Computed properties of ScBi2S4I (P4/mmm)

ScBi2S4I was modelled from ScSb2S4I (P4/mmm; itself a randomly generated crystal) by replacing Sb by Bi.

VASP relaxed the cell in r2SCAN, with PBE PAW potentials (S, Sc_sv, I, Bi_d), a 450 eV cutoff, Gaussian smearing of 0.1 eV. A copy was also relaxed with PBEsol (GPAW) and the machine-learned potential PET-MAD-S 1.6.

Computing times, on virtual CPUs of a shared Intel Xeon server
Method | k-points | One run
r2SCAN (VASP) | 8×8×3 | not given
r2SCAN (GPAW) | 8×8×3 | 3.2 min on 8 CPUs
PBEsol (GPAW) | 8×8×3 | 3.1 min on 2 CPUs
r2SCAN+rVV10 (VASP) | 8×8×3 | not given
PET-MAD-S 1.6 | n/a | 1.8 s on 1 CPU
One run is the wall time to compute the 8-atom cell from scratch, at fixed geometry with those k-points, plus any analysis of its bands, orbitals and charges, which differs between methods.

A machine-learned potential finds that this structure, once disturbed, distorts and gains at least 80 meV per atom. The formation energy's elemental references include the I2 molecule and the S8 molecule. The density of states is a broadened average over interpolated bands, and can be 20% or more from the value at the Fermi level itself.

The crystal is tetragonal, P4/mmm (No. 123), with a = 4.701 Å, c = 12.152 Å. Its sites are S 4i (0, 1/2, 0.3727); Sc 1d (1/2, 1/2, 1/2); Bi 2g (0, 0, 0.2638); I 1a (0, 0, 0).

At 0 K, PET-MAD-S 1.6 finds a vibration that is very soft or unstable.

Method | Formation energy (eV/atom) | Volume per atom (Å³) | Density of states at E_F (states/eV per atom)
r2SCAN | −0.758 | 33.57 | 0.10
PBEsol | −0.697 | 32.53 | 0.16
PET-MAD-S 1.6 | −0.806 | 33.27 | n/a

It has no band gap in r2SCAN.